Relaxed crystal structures

Y3Zr2N4 (P-3m1), no spin, relaxed in r2SCAN:
{"group": "P-3m1", "cell": {"a": 3.357, "c": 14.048}, "sites": [["Y", "1a", 0, 0, 0], ["Y", "2d", "1/3", "2/3", 0.3842], ["Zr", "2d", "1/3", "2/3", 0.804], ["N", "2c", 0, 0, 0.2836], ["N", "2d", "1/3", "2/3", 0.1027]]}

TiTaN (P-3m1), relaxed in r2SCAN:
{"group": "P-3m1", "cell": {"a": 3.031, "c": 9.682}, "sites": [["Ti", "2d", "1/3", "2/3", 0.1226], ["Ta", "2d", "2/3", "1/3", 0.3745], ["N", "2c", 0, 0, 0.2425]]}
